Relaxed structures from a DFT study of these cases:
- a Si dangling bond (backed by three O) with added F near the interface of SiO2 on the polar faces of 4H-SiC
- a Si dangling bond (backed by three O) near the interface of SiO2 on the polar faces of 4H-SiC

They can include metastable forms and reference structures, such as a clean host or a free molecule. Learned potentials proposed many of the starting structures, and made any amorphous part.

A periodic cell (C91FH8O63Si120, charge -1), relaxed in r2SCAN:
283
Lattice="11.0972 0 0 -0.4268 11.089 0 -0.8096 0.6209 25.9901" pbc="T T T"
C 4.058 4.628 0.503
C 4.928 1.627 0.649
C 3.17 7.62 0.626
C 7.958 1.036 0.732
C 0.97 5.295 0.724
C 6.155 6.857 0.698
C 8.273 9.02 0.701
C 10.848 0.106 0.757
C 1.883 2.377 0.756
C 10.011 3.044 0.781
C 7.03 3.884 0.774
C 9.183 6.061 0.807
C 0.182 8.284 0.798
C 5.3 9.81 0.78
C 2.316 10.555 0.755
Si 3.623 2.893 1.23
Si 2.752 5.848 1.164
Si 6.592 2.169 1.344
Si 5.735 5.124 1.288
Si 7.851 7.315 1.346
Si 4.875 8.079 1.327
Si 1.894 8.813 1.337
Si 7.031 10.315 1.262
Si 1.456 0.655 1.372
Si 0.602 3.574 1.378
Si 8.736 4.312 1.381
Si -0.227 6.58 1.429
Si 9.98 9.494 1.37
Si 4.03 11.037 1.358
Si 9.631 1.359 1.488
C 2.748 5.839 3.123
C 6.591 2.148 3.232
C 3.616 2.895 3.16
C 5.725 5.107 3.191
C 7.873 7.314 3.23
C 4.876 8.068 3.213
C 1.902 8.802 3.228
C 7.031 10.308 3.186
C 4.032 11.032 3.239
C 1.466 0.665 3.255
C 9.599 1.384 3.325
C 0.616 3.605 3.258
C 8.733 4.353 3.256
C -0.223 6.568 3.284
C 9.998 9.517 3.254
Si 5.306 3.384 3.839
Si 2.338 4.122 3.818
Si 4.446 6.337 3.82
Si 1.495 7.069 3.848
Si 6.589 8.568 3.832
Si 6.168 0.425 3.857
Si 3.182 1.175 3.853
Si 0.208 1.892 3.916
Si 8.296 2.629 3.885
Si 10.443 4.841 3.887
Si 7.435 5.591 3.85
Si 9.58 7.801 3.884
Si 3.604 9.303 3.862
Si 0.616 10.023 3.876
Si 8.723 10.747 3.893
C 5.309 3.38 5.74
C 2.34 4.125 5.731
C 7.438 5.594 5.742
C 4.45 6.342 5.726
C 1.49 7.072 5.745
C 6.587 8.564 5.732
C 6.167 0.416 5.75
C 3.181 1.172 5.756
C 0.198 1.896 5.791
C 8.294 2.631 5.766
C 10.44 4.849 5.766
C 9.582 7.806 5.767
C 3.604 9.303 5.757
C 0.619 10.028 5.771
C 8.721 10.753 5.775
Si 1.479 0.668 6.403
Si 9.576 1.395 6.385
Si 6.582 2.138 6.377
Si 3.609 2.892 6.387
Si 0.637 3.629 6.382
Si 8.724 4.361 6.372
Si 5.726 5.11 6.361
Si 2.759 5.843 6.384
Si -0.219 6.578 6.373
Si 7.861 7.326 6.363
Si 4.881 8.066 6.371
Si 1.904 8.797 6.39
Si 10.008 9.531 6.398
Si 7.012 10.277 6.394
Si 4.033 11.026 6.39
C 8.727 4.362 8.247
C 5.722 5.114 8.244
C -0.216 6.585 8.248
C 7.858 7.334 8.237
C 1.476 0.673 8.291
C 9.574 1.396 8.255
C 6.577 2.131 8.258
C 3.61 2.889 8.285
C 0.641 3.632 8.259
C 2.755 5.844 8.282
C 4.882 8.066 8.265
C 1.904 8.8 8.28
C 10.009 9.538 8.281
C 7.01 10.282 8.283
C 4.03 11.024 8.285
Si 6.989 3.862 8.842
Si 9.159 6.119 8.834
Si 7.871 0.923 8.915
Si 4.878 1.655 8.944
Si 1.906 2.405 8.93
Si 10.035 3.112 8.854
Si 4.029 4.612 8.925
Si 1.049 5.351 8.921
Si 6.16 6.835 8.894
Si 3.184 7.569 8.924
Si 0.195 8.304 8.909
Si 8.293 9.049 8.906
Si 5.303 9.786 8.924
Si 2.328 10.525 8.922
Si -0.667 11.27 8.91
C 10.047 3.106 10.711
C 6.981 3.855 10.691
C 9.159 6.128 10.681
C 7.874 0.931 10.818
C 1.902 2.416 10.834
C 4.032 4.615 10.831
C 1.046 5.351 10.831
C 6.161 6.835 10.788
C 3.187 7.572 10.828
C 0.191 8.301 10.798
C 8.291 9.051 10.795
C 5.301 9.787 10.823
C 2.322 10.528 10.808
C -0.672 11.281 10.797
C 4.875 1.655 10.871
Si 8.728 4.363 11.115
Si 1.467 0.68 11.418
Si 5.767 5.098 11.402
Si -0.264 6.571 11.421
Si 7.877 7.306 11.401
Si 1.894 8.804 11.439
Si 10.009 9.549 11.403
Si 7.012 10.288 11.436
Si 9.584 1.437 11.453
Si 6.602 2.169 11.457
Si 3.595 2.906 11.513
Si 0.598 3.628 11.47
Si 2.76 5.85 11.474
Si 4.894 8.064 11.477
Si 4.017 11 11.492
C 8.735 4.352 12.837
C 1.472 0.682 13.269
C 5.811 5.085 13.277
C -0.296 6.549 13.326
C 7.892 7.28 13.291
C 1.875 8.802 13.313
C 10.01 9.57 13.263
C 7.009 10.293 13.308
C 9.582 1.47 13.415
C 6.617 2.183 13.381
C 0.558 3.632 13.419
C 2.779 5.866 13.379
C 4.911 8.057 13.413
C 4.014 10.982 13.41
C 3.577 2.926 13.473
Si 7.63 5.448 13.815
Si 8.35 2.888 13.89
Si 10.188 4.803 13.873
Si 1.415 7.082 13.93
Si 9.578 7.837 13.88
Si 0.609 10.052 13.899
Si 8.717 10.8 13.905
Si 6.164 0.436 13.975
Si 3.157 1.149 13.976
Si 0.222 1.877 14.004
Si 5.346 3.415 13.973
Si 4.555 6.301 13.951
Si 6.652 8.545 13.962
Si 2.237 4.203 14.065
Si 3.556 9.215 14.071
C 8.711 4.411 15.165
H 1.263 7.157 15.378
O 9.49 8.008 15.498
O 0.663 10.214 15.538
O 8.704 10.592 15.523
O 6.05 0.46 15.583
O 2.948 1.025 15.601
O 5.525 3.614 15.598
O 4.809 6.144 15.573
O 6.956 8.623 15.579
O 0.429 1.657 15.659
O 1.961 4.495 15.672
O 3.355 8.926 15.685
Si 8.443 9.097 16.143
Si 1.527 0.537 16.246
H 8.689 4.451 16.252
Si 5.185 4.886 16.55
H 10.365 1.728 17.081
Si 2.393 5.128 17.12
O 2.485 6.738 17.114
Si 6.195 0.728 17.166
Si 3.131 8.237 17.175
O 7.424 1.759 17.354
O 3.86 4.516 17.392
O 4.854 1.467 17.732
O 6.26 5.222 17.692
O 8.65 9.182 17.683
O 4.588 8.153 17.846
O 1.24 11.483 17.836
O 10.003 1.478 17.941
O 6.027 10.389 17.855
O 2.101 9.094 18.082
O 1.506 4.555 18.344
Si 8.6 2.089 18.415
O 8.717 3.697 18.585
O 8.772 6.369 18.634
F -0.656 7.956 18.621
Si 5.737 8.988 18.661
Si 8.772 8.019 18.867
O 6.98 8.056 18.974
Si 1.493 10.309 18.972
Si 4.529 2.181 19.156
O 2.954 2.534 19.321
Si 5.869 5.021 19.297
O 5.393 3.485 19.452
Si 8.648 5.046 19.497
Si 1.864 3.668 19.668
H 4.839 5.957 19.738
O 8.187 1.35 19.798
O 0.109 10.19 19.781
O 5.003 9.493 20.024
O 2.6 10.602 20.146
O 0.491 3 20.209
O 7.192 5.106 20.217
O 5.021 1.115 20.262
O 8.961 8.734 20.354
O 9.787 4.911 20.647
Si 4.151 10.698 20.639
O 2.427 4.617 20.893
Si -1.005 9.744 20.868
Si 8.683 1.169 21.317
Si -0.555 3.637 21.288
O 9.322 11.054 21.465
O 9.46 2.538 21.735
O 1.075 6.699 21.761
O -0.205 9.038 22.108
Si 1.642 5.236 22.172
O 4.543 10.65 22.222
O 7.356 0.95 22.25
O 0.385 4.231 22.502
Si 0.204 7.639 22.749
Si 5.627 11.509 23.068
O 9.978 6.792 23.202
O 2.525 5.484 23.515
O 5.211 1.54 23.851
O 8.823 4.464 24.108
O 1.146 7.895 24.061
O 4.131 3.693 24.236
O 9.763 2.029 24.316
O 5.077 5.985 24.314
O 3.937 8.181 24.272
O 6.682 8.233 24.285
O 2.387 10.112 24.337
O 8.712 10.362 24.345
O 6.16 10.643 24.32
O -0.001 11.234 24.336
O 2.613 1.587 24.375
Si 9.597 5.876 24.462
Si 3.678 5.166 24.602
Si 4.074 2.194 24.752
Si 5.32 7.508 24.817
Si 2.439 8.554 24.761
Si 7.316 9.66 24.834
Si 1.498 11.315 24.899
Si 9.63 11.62 24.878
Si 8.795 3.119 25.039
O 7.441 2.14 25.326
O -0.093 5.645 25.288
O 8.565 6.772 25.352
H 0.992 3.011 25.65
H 6.25 4.491 25.669
H -0.646 8.857 25.693
H 4.459 10.443 25.677

A periodic cell (C91FH8O63Si120, charge -1), relaxed in r2SCAN:
283
Lattice="11.0972 0 0 -0.4268 11.089 0 -0.8096 0.6209 25.9901" pbc="T T T"
C 4.078 4.628 0.529
C 3.188 7.627 0.641
C 7.973 1.038 0.732
C 4.94 1.629 0.657
C 0.985 5.3 0.727
C 6.167 6.861 0.704
C 8.286 9.025 0.698
C 10.862 0.106 0.769
C 1.897 2.381 0.764
C 10.024 3.049 0.791
C 7.045 3.887 0.777
C 9.198 6.065 0.807
C 0.194 8.288 0.806
C 5.315 9.814 0.788
C 2.327 10.56 0.763
Si 3.638 2.895 1.241
Si 2.768 5.85 1.169
Si 6.606 2.171 1.343
Si 5.75 5.126 1.297
Si 7.865 7.317 1.344
Si 4.891 8.083 1.337
Si 1.907 8.817 1.343
Si 7.045 10.319 1.265
Si 1.469 0.659 1.379
Si 0.617 3.578 1.381
Si 8.75 4.316 1.383
Si -0.213 6.583 1.43
Si 9.993 9.495 1.374
Si 4.044 11.04 1.363
Si 9.645 1.361 1.491
C 2.762 5.841 3.128
C 6.606 2.148 3.233
C 3.63 2.894 3.169
C 5.742 5.109 3.199
C 7.888 7.316 3.23
C 4.891 8.069 3.221
C 1.915 8.803 3.234
C 7.046 10.309 3.189
C 4.045 11.032 3.244
C 1.479 0.666 3.261
C 9.613 1.385 3.329
C 0.63 3.606 3.262
C 8.747 4.355 3.259
C -0.21 6.569 3.286
C 10.01 9.517 3.258
Si 5.322 3.383 3.841
Si 2.352 4.123 3.82
Si 4.46 6.338 3.822
Si 1.508 7.069 3.849
Si 6.604 8.568 3.834
Si 6.182 0.426 3.858
Si 3.195 1.175 3.857
Si 0.221 1.893 3.917
Si 8.31 2.63 3.885
Si 10.457 4.842 3.887
Si 7.45 5.592 3.852
Si 9.593 7.801 3.884
Si 3.618 9.303 3.865
Si 0.628 10.023 3.878
Si 8.737 10.748 3.895
C 5.325 3.377 5.742
C 2.354 4.122 5.733
C 7.454 5.594 5.744
C 4.465 6.34 5.727
C 1.503 7.071 5.746
C 6.602 8.563 5.734
C 6.181 0.414 5.752
C 3.194 1.169 5.759
C 0.211 1.894 5.792
C 8.308 2.63 5.767
C 10.454 4.847 5.767
C 9.595 7.805 5.768
C 3.618 9.3 5.759
C 0.631 10.027 5.773
C 8.734 10.752 5.777
Si 1.491 0.665 6.402
Si 9.589 1.393 6.385
Si 6.597 2.135 6.376
Si 3.624 2.889 6.384
Si 0.65 3.626 6.378
Si 8.739 4.359 6.37
Si 5.741 5.109 6.358
Si 2.773 5.842 6.38
Si -0.206 6.576 6.37
Si 7.876 7.325 6.363
Si 4.896 8.065 6.369
Si 1.917 8.796 6.388
Si 10.02 9.529 6.399
Si 7.026 10.275 6.395
Si 4.048 11.023 6.389
C 8.741 4.357 8.246
C 5.738 5.111 8.24
C -0.204 6.582 8.245
C 7.872 7.332 8.239
C 1.489 0.668 8.29
C 9.586 1.389 8.256
C 6.593 2.125 8.258
C 3.625 2.883 8.28
C 0.653 3.627 8.255
C 2.769 5.842 8.275
C 4.898 8.064 8.263
C 1.915 8.797 8.276
C 10.02 9.534 8.283
C 7.024 10.279 8.287
C 4.045 11.019 8.285
Si 10.047 3.105 8.85
Si 7.003 3.857 8.838
Si 9.172 6.114 8.83
Si 7.885 0.916 8.919
Si 4.894 1.649 8.939
Si 1.92 2.4 8.921
Si 4.045 4.607 8.913
Si 1.061 5.347 8.907
Si 6.174 6.831 8.89
Si 3.199 7.568 8.913
Si 0.207 8.301 8.904
Si 8.305 9.046 8.91
Si 5.319 9.784 8.925
Si 2.342 10.522 8.917
Si -0.655 11.265 8.911
C 10.056 3.093 10.707
C 6.994 3.846 10.686
C 9.17 6.119 10.678
C 7.888 0.92 10.829
C 1.918 2.408 10.822
C 4.049 4.607 10.813
C 1.059 5.344 10.811
C 6.175 6.831 10.785
C 3.203 7.574 10.812
C 0.201 8.296 10.793
C 8.302 9.047 10.806
C 5.319 9.784 10.829
C 2.337 10.524 10.804
C -0.66 11.273 10.801
C 4.893 1.645 10.863
Si 8.74 4.353 11.109
Si 1.481 0.675 11.412
Si 0.61 3.619 11.447
Si 5.781 5.092 11.389
Si 2.776 5.849 11.438
Si -0.249 6.561 11.403
Si 7.889 7.299 11.399
Si 1.905 8.8 11.425
Si 10.021 9.543 11.408
Si 9.595 1.424 11.462
Si 6.616 2.161 11.457
Si 3.615 2.896 11.491
Si 4.909 8.062 11.469
Si 7.026 10.282 11.459
Si 4.03 10.995 11.491
C 8.747 4.336 12.832
C 1.484 0.677 13.263
C 5.826 5.08 13.262
C 2.798 5.864 13.323
C -0.278 6.532 13.304
C 7.907 7.27 13.294
C 1.881 8.794 13.297
C 10.021 9.558 13.275
C 9.592 1.45 13.438
C 6.63 2.175 13.383
C 3.599 2.912 13.438
C 0.573 3.621 13.381
C 4.925 8.055 13.407
C 7.021 10.284 13.352
C 4.023 10.974 13.413
Si 7.645 5.435 13.808
Si 8.364 2.876 13.893
Si 10.209 4.788 13.855
Si 4.562 6.297 13.916
Si 1.434 7.064 13.896
Si 9.603 7.815 13.864
Si 0.623 10.048 13.895
Si 6.164 0.438 13.998
Si 3.167 1.144 13.969
Si 0.238 1.878 13.995
Si 5.36 3.413 13.958
Si 2.268 4.19 13.98
Si 6.665 8.526 13.98
Si 8.735 10.775 13.954
Si 3.555 9.203 14.055
C 8.733 4.403 15.158
H 1.286 7.125 15.344
O 4.802 6.168 15.538
O 9.539 7.944 15.493
O 0.667 10.228 15.534
O 6.012 0.506 15.607
O 2.956 1.026 15.595
O 0.444 1.683 15.648
O 5.539 3.632 15.58
O 2.036 4.489 15.558
O 6.987 8.557 15.611
O 8.737 10.507 15.582
O 3.308 8.89 15.661
Si 1.525 0.562 16.236
H 8.716 4.445 16.245
Si 8.484 8.999 16.16
Si 5.189 4.916 16.513
Si 2.379 5.042 17.046
O 2.422 6.679 17.112
Si 3.034 8.188 17.132
Si 6.11 0.8 17.195
H 10.43 1.994 17.216
O 7.34 1.824 17.396
O 3.882 4.541 17.363
O 6.252 5.303 17.654
O 8.742 8.932 17.725
O 4.757 1.47 17.793
O 4.494 8.169 17.816
O 5.994 10.425 17.845
O 1.204 11.49 17.829
O 9.927 1.574 17.922
O 1.458 4.246 18.045
O 2.03 9.071 18.05
Si 8.535 2.188 18.428
O 8.637 3.804 18.582
Si 5.524 9.091 18.642
O 8.888 6.477 18.787
Si 1.435 10.298 18.936
Si 8.348 7.989 18.982
O 6.737 8.109 19.055
Si 4.376 2.284 19.184
Si 5.773 5.05 19.237
O 2.86 2.727 19.354
O 5.423 3.489 19.391
Si 8.581 5.085 19.583
H 4.694 5.944 19.643
O 0.009 10 19.627
Si 1.679 3.923 19.696
O 8.153 1.44 19.813
F 0.779 5.375 19.882
O 4.817 9.6 19.985
O 7.079 5.292 20.157
O 2.447 10.623 20.176
O 4.836 1.212 20.321
O 0.422 2.988 20.259
O 8.996 8.606 20.314
Si 3.995 10.795 20.675
O 9.531 4.816 20.838
Si 10.073 9.69 20.831
O 2.553 4.485 21.087
Si 8.665 1.163 21.314
O 9.247 10.979 21.349
Si -0.588 3.625 21.353
O 9.493 2.447 21.83
O 1.197 6.764 21.888
O -0.214 9.031 22.072
O 7.326 0.9 22.221
Si 1.665 5.229 22.21
O 4.477 10.67 22.226
O 0.334 4.299 22.538
Si 0.233 7.664 22.79
Si 5.597 11.499 23.064
O 9.991 6.823 23.212
O 2.469 5.472 23.63
O 5.216 1.537 23.866
O 8.833 4.471 24.116
O 1.097 7.998 24.134
O 4.172 3.704 24.26
O 5.075 5.993 24.323
O 3.94 8.19 24.277
O 6.691 8.23 24.289
O 8.707 10.39 24.338
O 6.144 10.622 24.302
O 0.012 11.219 24.345
O 2.611 1.611 24.387
O 9.807 2.045 24.356
O 2.434 10.144 24.359
Si 9.618 5.882 24.46
Si 3.679 5.165 24.63
Si 4.079 2.205 24.759
Si 5.323 7.512 24.822
Si 2.451 8.582 24.784
Si 7.319 9.667 24.83
Si 1.512 11.329 24.908
Si 9.647 11.626 24.892
Si 8.815 3.129 25.048
O 7.464 2.139 25.325
O -0.079 5.649 25.294
O 8.584 6.777 25.354
H 1.009 3.017 25.658
H 6.261 4.498 25.673
H -0.629 8.86 25.701
H 4.471 10.446 25.686

A periodic cell (C91FH8O63Si120, charge -1), relaxed in r2SCAN:
283
Lattice="11.0972 0 0 -0.4268 11.089 0 -0.8096 0.6209 25.9901" pbc="T T T"
C 4.061 4.623 0.515
C 4.932 1.624 0.65
C 3.159 7.607 0.609
C 7.958 1.026 0.745
C 0.962 5.288 0.723
C 6.153 6.854 0.695
C 8.27 9.02 0.692
C 2.316 10.55 0.747
C 10.848 0.104 0.762
C 1.885 2.373 0.753
C 10.006 3.044 0.797
C 7.031 3.879 0.779
C 9.174 6.058 0.821
C 0.177 8.279 0.792
C 5.298 9.805 0.776
Si 3.625 2.887 1.235
Si 2.747 5.84 1.167
Si 5.737 5.121 1.297
Si 7.847 7.315 1.35
Si 4.868 8.074 1.321
Si 1.891 8.807 1.331
Si 7.028 10.309 1.27
Si 1.459 0.651 1.373
Si 6.594 2.165 1.352
Si 0.602 3.568 1.383
Si 8.733 4.31 1.399
Si -0.231 6.576 1.432
Si 9.978 9.491 1.37
Si 4.03 11.033 1.358
Si 9.63 1.354 1.501
C 2.747 5.836 3.12
C 6.593 2.145 3.236
C 3.619 2.891 3.161
C 5.728 5.106 3.194
C 7.872 7.314 3.231
C 4.873 8.065 3.207
C 1.902 8.798 3.221
C 7.031 10.304 3.188
C 4.032 11.029 3.236
C 1.468 0.662 3.253
C 9.601 1.381 3.333
C 0.618 3.602 3.26
C 8.733 4.35 3.266
C -0.224 6.566 3.284
C 9.997 9.514 3.251
Si 5.308 3.381 3.844
Si 2.339 4.119 3.821
Si 4.445 6.335 3.821
Si 1.494 7.066 3.848
Si 6.587 8.565 3.835
Si 6.169 0.422 3.86
Si 3.183 1.172 3.855
Si 0.21 1.889 3.92
Si 8.297 2.627 3.894
Si 10.444 4.838 3.892
Si 7.436 5.59 3.857
Si 9.579 7.799 3.887
Si 3.604 9.3 3.86
Si 0.617 10.02 3.875
Si 8.724 10.743 3.898
C 6.17 0.414 5.75
C 5.313 3.379 5.741
C 2.343 4.123 5.731
C 7.442 5.594 5.745
C 4.453 6.34 5.723
C 1.493 7.071 5.742
C 6.588 8.562 5.732
C 3.184 1.17 5.754
C 0.202 1.895 5.792
C 8.297 2.629 5.77
C 10.444 4.847 5.767
C 9.584 7.805 5.766
C 3.607 9.301 5.753
C 0.622 10.027 5.768
C 8.724 10.752 5.776
Si 1.482 0.666 6.404
Si 9.58 1.394 6.389
Si 6.586 2.136 6.381
Si 3.613 2.891 6.388
Si 0.64 3.627 6.385
Si 8.729 4.36 6.378
Si 5.729 5.11 6.364
Si 2.762 5.843 6.384
Si -0.216 6.577 6.375
Si 7.865 7.326 6.366
Si 4.884 8.065 6.372
Si 1.907 8.796 6.39
Si 10.011 9.53 6.402
Si 7.015 10.275 6.397
Si 4.037 11.024 6.39
C 8.734 4.362 8.25
C 5.729 5.116 8.243
C -0.211 6.585 8.247
C 7.865 7.336 8.237
C 1.481 0.673 8.288
C 9.58 1.395 8.256
C 6.583 2.131 8.258
C 3.614 2.889 8.283
C 0.645 3.632 8.259
C 2.759 5.845 8.278
C 4.888 8.066 8.262
C 1.909 8.8 8.275
C 10.014 9.538 8.28
C 7.016 10.282 8.283
C 4.035 11.024 8.281
Si 6.996 3.863 8.843
Si 9.165 6.12 8.838
Si 7.877 0.922 8.92
Si 4.884 1.655 8.942
Si 1.91 2.405 8.929
Si 10.041 3.11 8.862
Si 4.036 4.613 8.922
Si 1.053 5.351 8.921
Si 6.168 6.837 8.897
Si 3.19 7.57 8.922
Si 0.201 8.304 8.909
Si 8.3 9.049 8.911
Si 5.31 9.787 8.924
Si 2.333 10.526 8.92
Si -0.662 11.271 8.914
C 10.053 3.101 10.721
C 6.99 3.858 10.688
C 9.166 6.129 10.683
C 7.882 0.93 10.82
C 1.908 2.417 10.829
C 4.042 4.618 10.822
C 1.051 5.351 10.826
C 6.174 6.841 10.789
C 3.195 7.574 10.822
C 0.2 8.302 10.793
C 8.301 9.053 10.797
C 5.311 9.79 10.818
C 2.329 10.53 10.803
C -0.665 11.284 10.797
C 4.882 1.657 10.863
Si 8.737 4.364 11.119
Si 1.473 0.682 11.418
Si 5.778 5.104 11.396
Si -0.257 6.573 11.423
Si 7.89 7.313 11.417
Si 1.901 8.805 11.435
Si 10.02 9.552 11.407
Si 7.023 10.288 11.446
Si 9.588 1.428 11.474
Si 6.612 2.171 11.452
Si 3.601 2.909 11.499
Si 0.606 3.631 11.475
Si 2.766 5.851 11.464
Si 4.905 8.07 11.474
Si 4.025 11.001 11.483
C 8.743 4.352 12.841
C 1.482 0.688 13.27
C 5.822 5.094 13.268
C -0.286 6.553 13.321
C 7.912 7.291 13.31
C 1.886 8.805 13.309
C 10.031 9.574 13.253
C 7.016 10.293 13.31
C 9.582 1.45 13.444
C 6.624 2.188 13.372
C 3.584 2.93 13.445
C 0.571 3.638 13.43
C 2.786 5.867 13.362
C 4.922 8.066 13.401
C 4.022 10.986 13.396
Si 7.645 5.459 13.821
Si 8.362 2.886 13.895
Si 5.347 3.42 13.94
Si 10.196 4.811 13.875
Si 4.559 6.314 13.921
Si 1.424 7.081 13.913
Si 9.605 7.86 13.906
Si 0.618 10.054 13.897
Si 6.177 0.436 13.956
Si 3.173 1.158 13.956
Si 0.221 1.879 14.002
Si 6.667 8.553 13.992
Si 8.724 10.749 13.977
Si 2.259 4.207 14.062
Si 3.568 9.22 14.054
C 8.717 4.414 15.165
H 1.288 7.144 15.362
O 4.778 6.169 15.547
O 9.613 8.043 15.505
O 0.716 10.229 15.54
O 8.703 10.428 15.544
O 6.023 0.478 15.564
O 2.985 1.06 15.589
O 5.47 3.617 15.565
O 6.925 8.608 15.593
O 0.444 1.67 15.658
O 2.054 4.495 15.69
O 3.365 8.94 15.68
Si 1.56 0.569 16.214
H 8.694 4.463 16.25
Si 8.426 8.88 16.355
Si 5.205 4.914 16.493
Si 6.223 0.794 17.118
H 10.482 1.563 17.142
Si 2.442 5.163 17.133
O 2.427 6.783 17.137
Si 3.121 8.26 17.155
O 7.615 1.588 17.266
O 8.252 7.442 17.431
O 3.938 4.643 17.457
O 6.392 5.202 17.523
O 5.053 1.764 17.696
O 1.691 0.475 17.812
O 8.542 9.726 17.825
O 4.574 8.112 17.852
O 5.74 10.49 17.915
O 10.169 1.391 18.041
O 2.197 9.193 18.118
Si 8.713 1.942 18.385
O 1.576 4.574 18.37
O 8.78 3.56 18.498
Si 8.233 8.386 18.715
Si 5.436 9.147 18.747
F 10.043 5.784 18.762
Si 1.5 10.409 18.943
Si 6.176 5.14 19.146
Si 4.763 2.373 19.163
O 3.193 2.7 19.308
O 6.746 8.469 19.371
O 5.719 3.62 19.537
Si 9.036 4.811 19.467
O 0.093 10.023 19.616
Si 2.002 3.698 19.674
H 5.185 6.08 19.658
O 8.211 1.35 19.807
O 7.617 5.501 19.801
O 9.274 8.248 19.959
O 4.556 9.548 20.028
O 5.103 1.196 20.218
O 0.694 2.89 20.194
O 2.428 10.92 20.197
Si 10.096 9.452 20.651
Si 3.989 10.896 20.668
O 9.698 4.384 20.871
O 2.507 4.616 20.94
O 9.034 10.557 21.183
Si 8.726 0.903 21.259
Si -0.365 3.255 21.374
O 9.871 1.951 21.762
O 0.973 6.509 21.774
O -0.219 8.875 21.953
O 7.404 0.871 22.232
Si 1.661 5.116 22.226
O 4.46 10.802 22.223
O 0.529 3.968 22.559
Si 0.176 7.536 22.726
Si 5.637 11.541 23.065
O 9.921 6.76 23.207
O 2.509 5.489 23.559
O 5.295 1.612 23.868
O 1.137 7.875 23.998
O 8.794 4.444 24.113
O 4.1 3.69 24.232
O 9.782 2.054 24.348
O 5.078 5.975 24.319
O 3.929 8.164 24.261
O 6.678 8.231 24.279
O 2.358 10.081 24.32
O 8.692 10.397 24.33
O 6.126 10.618 24.291
O -0.003 11.246 24.328
O 2.664 1.544 24.352
Si 9.557 5.856 24.48
Si 3.678 5.163 24.627
Si 2.422 8.525 24.739
Si 4.099 2.193 24.756
Si 5.318 7.502 24.816
Si 7.305 9.668 24.826
Si 1.502 11.302 24.892
Si 9.631 11.635 24.888
Si 8.79 3.117 25.067
O 7.458 2.115 25.34
O -0.118 5.65 25.285
O 8.525 6.75 25.362
H 0.995 3.009 25.648
H 6.257 4.49 25.674
H -0.655 8.851 25.687
H 4.457 10.438 25.673
